Relaxed structures from a DFT study of these cases:
- the Σ5 (210)[001] symmetric tilt grain boundary in fcc Cu; pulled along its normal at 0 K with the lateral lattice held, 30-site bicrystal 3.6 Å across at its narrowest with boundaries 12 Å apart
- a perfect crystal of fcc Cu; pulled normal to (210) at 0 K with the lateral lattice held and no shear, in its smallest cell

They can include metastable forms, forms that only their symmetry keeps from distorting, and reference structures, such as a clean host or a free molecule. Many lattices were held, and may come from another functional. Learned potentials proposed many of the starting structures, and made any amorphous part.

A periodic cell (30 Cu atoms), relaxed in r2SCAN with the lattice held, which leaves a tensile stress of 0.9 GPa along z:
30
Lattice="3.5828 0 0 -1.7914 4.0057 0 0 0 24.735" pbc="T T T"
Cu -0.904 3.924 0.008
Cu 0.89 2.372 1.144
Cu 2.682 0.782 1.682
Cu -0.901 3.222 2.576
Cu 0.892 1.58 3.419
Cu 0.892 4.004 4.173
Cu -0.898 2.404 4.985
Cu 0.894 0.798 5.803
Cu 0.896 3.207 6.579
Cu 2.688 1.601 7.396
Cu 0.897 0 8.209
Cu 0.898 2.425 8.963
Cu 2.69 0.782 9.806
Cu -0.893 3.222 10.701
Cu 0.899 1.632 11.238
Cu 2.693 0.084 12.375
Cu 0.899 1.639 13.511
Cu -0.894 3.229 14.05
Cu 2.689 0.788 14.943
Cu 0.897 2.43 15.787
Cu 0.896 0.004 16.54
Cu 2.687 1.604 17.353
Cu 0.895 3.209 18.171
Cu 0.893 0.8 18.947
Cu -0.899 2.405 19.765
Cu 0.891 4.005 20.577
Cu 0.891 1.58 21.33
Cu -0.901 3.222 22.174
Cu 2.682 0.782 23.068
Cu 0.89 2.372 23.606

A periodic cell (30 Cu atoms), relaxed in r2SCAN with the lattice held, which leaves a tensile stress of 5.9 GPa along z:
30
Lattice="3.5828 0 0 -1.7914 4.0057 0 0 0 25.4771" pbc="T T T"
Cu -0.902 3.887 0.007
Cu 0.892 2.318 1.169
Cu 2.685 0.722 1.777
Cu -0.898 3.17 2.664
Cu 0.893 1.549 3.517
Cu 0.893 3.976 4.314
Cu -0.898 2.387 5.139
Cu 0.893 0.795 5.971
Cu 0.894 3.21 6.782
Cu 2.686 1.618 7.614
Cu 0.894 0.028 8.439
Cu 0.894 2.456 9.236
Cu 2.686 0.835 10.088
Cu -0.898 3.283 10.974
Cu 0.895 1.687 11.585
Cu 2.688 0.114 12.745
Cu 0.894 1.68 13.907
Cu -0.899 3.276 14.515
Cu 2.685 0.828 15.403
Cu 0.894 2.45 16.255
Cu 0.894 0.022 17.053
Cu 2.685 1.612 17.877
Cu 0.894 3.205 18.71
Cu 0.893 0.79 19.52
Cu -0.898 2.382 20.352
Cu 0.893 3.972 21.177
Cu 0.893 1.544 21.974
Cu -0.898 3.165 22.827
Cu 2.685 0.718 23.713
Cu 0.892 2.314 24.324

A periodic cell (30 Cu atoms), relaxed in r2SCAN with the lattice held, which leaves a tensile stress of 10.2 GPa along z:
30
Lattice="3.5828 0 0 -1.7914 4.0057 0 0 0 26.2191" pbc="T T T"
Cu -0.902 3.88 0.006
Cu 0.893 2.296 1.191
Cu 2.686 0.696 1.868
Cu -0.897 3.144 2.753
Cu 0.894 1.539 3.616
Cu 0.895 3.968 4.451
Cu -0.897 2.383 5.29
Cu 0.895 0.798 6.141
Cu 0.896 3.216 6.98
Cu 2.688 1.632 7.831
Cu 0.896 0.048 8.669
Cu 0.896 2.477 9.505
Cu 2.688 0.873 10.367
Cu -0.895 3.321 11.254
Cu 0.897 1.721 11.929
Cu 2.692 0.134 13.116
Cu 0.897 1.718 14.301
Cu -0.896 3.318 14.978
Cu 2.687 0.87 15.863
Cu 0.895 2.474 16.726
Cu 0.895 0.045 17.561
Cu 2.686 1.629 18.4
Cu 0.893 3.213 19.251
Cu 0.892 0.795 20.089
Cu -0.899 2.38 20.939
Cu 0.892 3.965 21.78
Cu 0.892 1.537 22.614
Cu -0.9 3.141 23.476
Cu 2.684 0.693 24.363
Cu 0.891 2.293 25.038

A periodic cell (30 Cu atoms), relaxed in r2SCAN with the lattice held, which leaves a tensile stress of 13.6 GPa along z:
30
Lattice="3.5828 0 0 -1.7914 4.0057 0 0 0 26.9612" pbc="T T T"
Cu -0.898 3.874 -0.001
Cu 0.894 2.277 1.216
Cu 2.687 0.672 1.956
Cu -0.897 3.116 2.844
Cu 0.895 1.524 3.717
Cu 0.895 3.953 4.585
Cu -0.896 2.374 5.441
Cu 0.896 0.796 6.311
Cu 0.897 3.218 7.176
Cu 2.688 1.639 8.047
Cu 0.897 0.058 8.904
Cu 0.898 2.487 9.773
Cu 2.689 0.895 10.646
Cu -0.894 3.342 11.535
Cu 0.899 1.737 12.273
Cu 2.693 0.144 13.489
Cu 0.9 1.741 14.698
Cu -0.893 3.345 15.437
Cu 2.691 0.899 16.325
Cu 0.9 2.491 17.198
Cu 0.899 0.062 18.066
Cu 2.69 1.644 18.922
Cu 0.899 3.222 19.793
Cu 0.898 0.801 20.657
Cu -0.893 2.38 21.529
Cu 0.897 3.96 22.384
Cu 0.897 1.53 23.252
Cu -0.894 3.122 24.125
Cu 2.689 0.676 25.015
Cu 0.896 2.28 25.751

A periodic cell (30 Cu atoms), relaxed in r2SCAN with the lattice held, which leaves a tensile stress of 16.4 GPa along z:
30
Lattice="3.5828 0 0 -1.7914 4.0057 0 0 0 27.7032" pbc="T T T"
Cu -0.89 3.892 0.003
Cu 0.9 2.293 1.244
Cu 2.691 0.68 2.042
Cu -0.892 3.119 2.938
Cu 0.898 1.533 3.82
Cu 0.898 3.961 4.72
Cu -0.894 2.378 5.593
Cu 0.897 0.799 6.487
Cu 0.897 3.219 7.373
Cu 2.688 1.639 8.265
Cu 0.896 0.057 9.139
Cu 0.896 2.484 10.039
Cu 2.687 0.897 10.919
Cu -0.896 3.336 11.816
Cu 0.896 1.723 12.612
Cu 2.689 0.122 13.85
Cu 0.899 1.72 15.093
Cu -0.892 3.332 15.889
Cu 2.691 0.894 16.786
Cu 0.901 2.48 17.666
Cu 0.901 0.053 18.566
Cu 2.693 1.635 19.44
Cu 0.902 3.215 20.333
Cu 0.902 0.795 21.219
Cu -0.889 2.374 22.113
Cu 0.902 3.957 22.986
Cu 0.902 1.529 23.887
Cu -0.889 3.115 24.768
Cu 2.693 0.677 25.666
Cu 0.902 2.291 26.464

A periodic cell (30 Cu atoms), relaxed in r2SCAN with the lattice held, which leaves a tensile stress of 18.6 GPa along z:
30
Lattice="3.5828 0 0 -1.7914 4.0057 0 0 0 28.4453" pbc="T T T"
Cu 0.897 2.321 1.268
Cu 2.688 0.699 2.126
Cu -0.895 3.127 3.032
Cu 0.896 1.542 3.923
Cu 0.896 3.965 4.85
Cu -0.895 2.379 5.742
Cu 0.897 0.795 6.654
Cu 0.897 3.212 7.561
Cu 2.689 1.629 8.474
Cu 0.898 0.042 9.366
Cu 0.898 2.465 10.293
Cu 2.69 0.881 11.186
Cu -0.893 3.309 12.09
Cu 0.898 1.688 12.946
Cu 2.693 0.086 14.204
Cu 0.899 1.687 15.492
Cu -0.892 3.309 16.353
Cu 2.691 0.882 17.257
Cu 0.9 2.467 18.148
Cu 0.9 0.044 19.076
Cu 2.691 1.63 19.968
Cu 0.899 3.213 20.88
Cu 0.899 0.797 21.786
Cu -0.893 2.38 22.699
Cu 0.899 3.966 23.59
Cu 0.898 1.543 24.517
Cu -0.893 3.129 25.41
Cu 2.69 0.7 26.314
Cu 0.898 2.321 27.169
Cu -0.898 3.926 28.432

A periodic cell (30 Cu atoms), relaxed in r2SCAN with the lattice held, which leaves a tensile stress of 19.5 GPa along z:
30
Lattice="3.5828 0 0 -1.7914 4.0057 0 0 0 28.8163" pbc="T T T"
Cu 0.899 2.346 1.285
Cu 2.69 0.719 2.17
Cu -0.893 3.142 3.079
Cu 0.897 1.556 3.978
Cu 0.897 3.977 4.914
Cu -0.895 2.387 5.815
Cu 0.896 0.8 6.74
Cu 0.895 3.214 7.655
Cu 2.686 1.627 8.583
Cu 0.894 0.036 9.483
Cu 0.894 2.457 10.423
Cu 2.685 0.871 11.321
Cu -0.899 3.293 12.231
Cu 0.893 1.666 13.116
Cu 2.682 0.06 14.405
Cu 0.893 1.664 15.693
Cu -0.898 3.29 16.577
Cu 2.685 0.868 17.487
Cu 0.893 2.454 18.385
Cu 0.893 0.033 19.324
Cu 2.685 1.623 20.224
Cu 0.893 3.21 21.15
Cu 0.893 0.796 22.065
Cu -0.898 2.383 22.993
Cu 0.893 3.973 23.893
Cu 0.893 1.552 24.831
Cu -0.898 3.138 25.728
Cu 2.684 0.716 26.641
Cu 0.895 2.343 27.524
Cu -0.885 3.953 28.813

A periodic cell (30 Cu atoms), relaxed in r2SCAN with the lattice held, which leaves a tensile stress of 19.9 GPa along z:
30
Lattice="3.5828 0 0 -1.7914 4.0057 0 0 0 29.0018" pbc="T T T"
Cu -0.886 3.957 0.001
Cu 0.9 2.36 1.293
Cu 2.691 0.732 2.193
Cu -0.892 3.152 3.102
Cu 0.899 1.567 4.004
Cu 0.899 3.988 4.944
Cu -0.892 2.397 5.85
Cu 0.899 0.809 6.779
Cu 0.898 3.221 7.698
Cu 2.689 1.633 8.627
Cu 0.897 0.041 9.533
Cu 0.897 2.46 10.478
Cu 2.688 0.874 11.375
Cu -0.894 3.289 12.281
Cu 0.895 1.656 13.201
Cu 2.67 0.059 14.548
Cu 0.888 1.658 15.804
Cu -0.903 3.286 16.703
Cu 2.68 0.865 17.613
Cu 0.889 2.45 18.516
Cu 0.888 0.03 19.458
Cu 2.68 1.62 20.362
Cu 0.888 3.208 21.294
Cu 0.889 0.796 22.212
Cu -0.903 2.384 23.142
Cu 0.889 3.975 24.046
Cu 0.889 1.555 24.989
Cu -0.902 3.142 25.888
Cu 2.681 0.723 26.796
Cu 0.893 2.354 27.701

A periodic cell (30 Cu atoms), relaxed in PBEsol with the lattice held, which leaves a tensile stress of 1.0 GPa along z:
30
Lattice="3.5692 0 0 -1.7846 3.9905 0 0 0 24.6412" pbc="T T T"
Cu -0.901 3.899 -0.002
Cu 0.885 2.365 1.131
Cu 2.671 0.781 1.657
Cu -0.899 3.212 2.557
Cu 0.886 1.576 3.396
Cu 2.671 0.001 4.145
Cu -0.897 2.397 4.958
Cu 0.888 0.798 5.772
Cu 0.889 3.198 6.545
Cu 2.674 1.598 7.359
Cu 0.89 0.003 8.171
Cu 0.89 2.419 8.92
Cu 2.676 0.783 9.76
Cu -0.894 3.213 10.658
Cu 0.892 1.63 11.187
Cu 2.679 0.087 12.318
Cu 0.893 1.619 13.452
Cu -0.893 3.202 13.977
Cu 2.677 0.772 14.878
Cu 0.892 2.409 15.717
Cu -0.893 3.984 16.466
Cu 2.675 1.589 17.278
Cu 0.89 3.189 18.092
Cu 0.889 0.789 18.865
Cu -0.896 2.389 19.68
Cu 0.888 3.985 20.491
Cu 0.888 1.569 21.241
Cu -0.897 3.206 22.08
Cu 2.672 0.776 22.979
Cu 0.887 2.359 23.507

A periodic cell (30 Cu atoms), relaxed in PBEsol with the lattice held, which leaves a tensile stress of 6.2 GPa along z:
30
Lattice="3.5692 0 0 -1.7846 3.9905 0 0 0 25.3805" pbc="T T T"
Cu -0.908 3.872 -0.001
Cu 0.88 2.318 1.155
Cu 2.666 0.729 1.753
Cu -0.904 3.165 2.646
Cu 0.881 1.549 3.494
Cu 0.881 3.967 4.287
Cu -0.903 2.382 5.111
Cu 0.881 0.795 5.94
Cu 0.882 3.201 6.747
Cu 2.667 1.614 7.576
Cu 0.883 0.029 8.4
Cu 0.883 2.446 9.193
Cu 2.668 0.831 10.041
Cu -0.902 3.268 10.932
Cu 0.885 1.679 11.532
Cu 2.67 0.117 12.689
Cu 0.883 1.672 13.846
Cu -0.903 3.261 14.444
Cu 2.667 0.824 15.336
Cu 0.881 2.44 16.184
Cu 0.881 0.022 16.978
Cu 2.666 1.607 17.801
Cu 0.881 3.194 18.63
Cu 0.88 0.789 19.438
Cu -0.905 2.376 20.267
Cu 0.879 3.961 21.09
Cu 0.879 1.543 21.883
Cu -0.906 3.158 22.731
Cu 2.664 0.721 23.623
Cu 0.878 2.31 24.222

A periodic cell (30 Cu atoms), relaxed in PBEsol with the lattice held, which leaves a tensile stress of 10.6 GPa along z:
30
Lattice="3.5692 0 0 -1.7846 3.9905 0 0 0 26.1197" pbc="T T T"
Cu -0.909 3.859 0
Cu 0.879 2.286 1.183
Cu 2.665 0.693 1.845
Cu -0.905 3.13 2.737
Cu 0.88 1.53 3.595
Cu 0.881 3.948 4.427
Cu -0.904 2.368 5.264
Cu 0.881 0.789 6.112
Cu 0.882 3.197 6.948
Cu 2.667 1.618 7.795
Cu 0.883 0.038 8.634
Cu 0.883 2.457 9.464
Cu 2.668 0.856 10.323
Cu -0.902 3.294 11.214
Cu 0.884 1.701 11.878
Cu 2.671 0.127 13.059
Cu 0.883 1.7 14.242
Cu -0.903 3.294 14.906
Cu 2.666 0.857 15.799
Cu 0.881 2.457 16.656
Cu 0.881 0.039 17.487
Cu 2.665 1.619 18.325
Cu 0.88 3.199 19.173
Cu 0.879 0.79 20.009
Cu -0.905 2.37 20.856
Cu 0.879 3.95 21.694
Cu 0.879 1.532 22.525
Cu -0.906 3.132 23.383
Cu 2.664 0.694 24.275
Cu 0.878 2.288 24.938

A periodic cell (30 Cu atoms), relaxed in PBEsol with the lattice held, which leaves a tensile stress of 14.1 GPa along z:
30
Lattice="3.5692 0 0 -1.7846 3.9905 0 0 0 26.8589" pbc="T T T"
Cu 0.876 2.27 1.202
Cu 2.661 0.671 1.93
Cu -0.908 3.106 2.823
Cu 0.877 1.517 3.691
Cu 0.877 3.936 4.556
Cu -0.907 2.359 5.411
Cu 0.877 0.784 6.279
Cu 0.878 3.195 7.139
Cu 2.663 1.621 8.008
Cu 0.879 0.043 8.861
Cu 0.879 2.463 9.729
Cu 2.664 0.874 10.594
Cu -0.904 3.308 11.49
Cu 0.882 1.709 12.216
Cu 2.669 0.124 13.426
Cu 0.882 1.71 14.632
Cu -0.904 3.31 15.359
Cu 2.666 0.876 16.253
Cu 0.881 2.465 17.12
Cu 0.88 0.046 17.986
Cu 2.665 1.623 18.84
Cu 0.88 3.198 19.708
Cu 0.879 0.786 20.57
Cu -0.906 2.361 21.436
Cu 0.878 3.938 22.292
Cu 0.878 1.519 23.157
Cu -0.907 3.108 24.024
Cu 2.662 0.673 24.918
Cu 0.876 2.271 25.646
Cu -0.911 3.857 26.853

A periodic cell (30 Cu atoms), relaxed in PBEsol with the lattice held, which leaves a tensile stress of 16.9 GPa along z:
30
Lattice="3.5692 0 0 -1.7846 3.9905 0 0 0 27.5982" pbc="T T T"
Cu 0.881 2.287 1.225
Cu 2.666 0.68 2.014
Cu -0.903 3.107 2.914
Cu 0.881 1.524 3.79
Cu 0.881 3.94 4.686
Cu -0.903 2.362 5.56
Cu 0.882 0.786 6.448
Cu 0.882 3.197 7.331
Cu 2.667 1.621 8.22
Cu 0.882 0.043 9.092
Cu 0.883 2.46 9.989
Cu 2.667 0.877 10.865
Cu -0.902 3.304 11.766
Cu 0.883 1.697 12.554
Cu 2.668 0.104 13.793
Cu 0.882 1.699 15.026
Cu -0.903 3.305 15.812
Cu 2.667 0.879 16.713
Cu 0.883 2.462 17.59
Cu 0.883 0.046 18.485
Cu 2.667 1.623 19.359
Cu 0.883 3.2 20.246
Cu 0.882 0.789 21.13
Cu -0.902 2.364 22.019
Cu 0.882 3.943 22.891
Cu 0.881 1.526 23.787
Cu -0.903 3.109 24.664
Cu 2.666 0.682 25.565
Cu 0.881 2.288 26.352
Cu -0.905 3.882 27.584

A periodic cell (30 Cu atoms), relaxed in PBEsol with the lattice held, which leaves a tensile stress of 19.2 GPa along z:
30
Lattice="3.5692 0 0 -1.7846 3.9905 0 0 0 28.3374" pbc="T T T"
Cu 0.885 2.315 1.25
Cu 2.669 0.701 2.097
Cu -0.9 3.117 3.005
Cu 0.883 1.536 3.893
Cu 0.883 3.947 4.817
Cu -0.902 2.365 5.706
Cu 0.883 0.784 6.618
Cu 0.883 3.191 7.52
Cu 2.668 1.61 8.431
Cu 0.882 0.028 9.322
Cu 0.883 2.44 10.245
Cu 2.666 0.858 11.132
Cu -0.903 3.275 12.039
Cu 0.882 1.661 12.887
Cu 2.666 0.06 14.162
Cu 0.882 1.661 15.419
Cu -0.903 3.276 16.264
Cu 2.667 0.859 17.173
Cu 0.883 2.441 18.061
Cu 0.883 0.029 18.985
Cu 2.668 1.612 19.874
Cu 0.883 3.191 20.786
Cu 0.884 0.785 21.688
Cu -0.901 2.365 22.599
Cu 0.884 3.948 23.489
Cu 0.884 1.536 24.413
Cu -0.9 3.118 25.301
Cu 2.669 0.701 26.21
Cu 0.885 2.315 27.055
Cu -0.897 3.916 28.32

A periodic cell (30 Cu atoms), relaxed in PBEsol with the lattice held, which leaves a tensile stress of 20.9 GPa along z:
30
Lattice="3.5692 0 0 -1.7846 3.9905 0 0 0 29.0767" pbc="T T T"
Cu -0.896 3.955 0.007
Cu 0.883 2.355 1.284
Cu 2.669 0.73 2.184
Cu -0.9 3.138 3.103
Cu 0.884 1.553 4.005
Cu 0.882 3.96 4.95
Cu -0.903 2.372 5.86
Cu 0.882 0.786 6.791
Cu 0.882 3.186 7.713
Cu 2.667 1.601 8.644
Cu 0.882 0.012 9.553
Cu 0.882 2.419 10.5
Cu 2.666 0.835 11.4
Cu -0.903 3.241 12.316
Cu 0.88 1.615 13.226
Cu 2.658 0.016 14.546
Cu 0.877 1.615 15.822
Cu -0.907 3.238 16.722
Cu 2.663 0.832 17.641
Cu 0.878 2.416 18.543
Cu 0.878 0.009 19.486
Cu 2.663 1.598 20.397
Cu 0.878 3.184 21.328
Cu 0.879 0.783 22.249
Cu -0.906 2.37 23.181
Cu 0.878 3.958 24.091
Cu 0.878 1.551 25.037
Cu -0.905 3.135 25.936
Cu 2.665 0.731 26.852
Cu 0.881 2.355 27.764

A periodic cell (30 Cu atoms), relaxed in PBEsol with the lattice held, which leaves a tensile stress of 22.0 GPa along z:
30
Lattice="3.5692 0 0 -1.7846 3.9905 0 0 0 29.8159" pbc="T T T"
Cu -0.899 3.979 0.004
Cu 0.88 2.392 1.324
Cu 2.662 0.758 2.293
Cu -0.907 3.152 3.218
Cu 0.877 1.565 4.132
Cu 0.877 3.969 5.092
Cu -0.907 2.375 6.02
Cu 0.877 0.785 6.969
Cu 0.876 3.18 7.905
Cu 2.661 1.59 8.854
Cu -0.908 3.988 9.782
Cu 0.877 2.4 10.742
Cu 2.661 0.814 11.655
Cu -0.907 3.208 12.579
Cu 0.875 1.573 13.552
Cu 0.869 3.978 14.889
Cu 0.875 1.573 16.229
Cu -0.907 3.208 17.202
Cu 2.662 0.814 18.126
Cu 0.877 2.401 19.039
Cu -0.907 3.987 20
Cu 2.662 1.591 20.928
Cu 0.877 3.181 21.876
Cu 0.877 0.786 22.812
Cu -0.907 2.376 23.761
Cu 0.877 3.969 24.689
Cu 0.876 1.566 25.65
Cu -0.908 3.152 26.563
Cu 2.661 0.76 27.485
Cu 0.879 2.395 28.463

A periodic cell (30 Cu atoms), relaxed in RPBE with the lattice held, which leaves a tensile stress of 0.6 GPa along z:
30
Lattice="3.6801 0 0 -1.84 4.1144 0 0 0 25.4065" pbc="T T T"
Cu -0.929 4.025 0.003
Cu 0.909 2.443 1.174
Cu 2.751 0.806 1.726
Cu -0.93 3.311 2.645
Cu 0.911 1.624 3.508
Cu 0.911 4.113 4.285
Cu -0.928 2.469 5.118
Cu 0.912 0.819 5.954
Cu 0.915 3.291 6.756
Cu 2.754 1.642 7.591
Cu -0.924 4.112 8.424
Cu 0.916 2.486 9.201
Cu 2.757 0.799 10.065
Cu -0.923 3.303 10.982
Cu 0.917 1.666 11.537
Cu 2.763 0.081 12.706
Cu 0.923 1.667 13.877
Cu -0.919 3.303 14.429
Cu 2.762 0.797 15.347
Cu 0.922 2.483 16.211
Cu -0.918 4.108 16.988
Cu 2.761 1.637 17.821
Cu 0.921 3.287 18.657
Cu 0.92 0.814 19.459
Cu -0.92 2.464 20.294
Cu 0.919 4.107 21.128
Cu 0.919 1.619 21.904
Cu -0.922 3.305 22.768
Cu 2.758 0.8 23.685
Cu 0.918 2.437 24.24
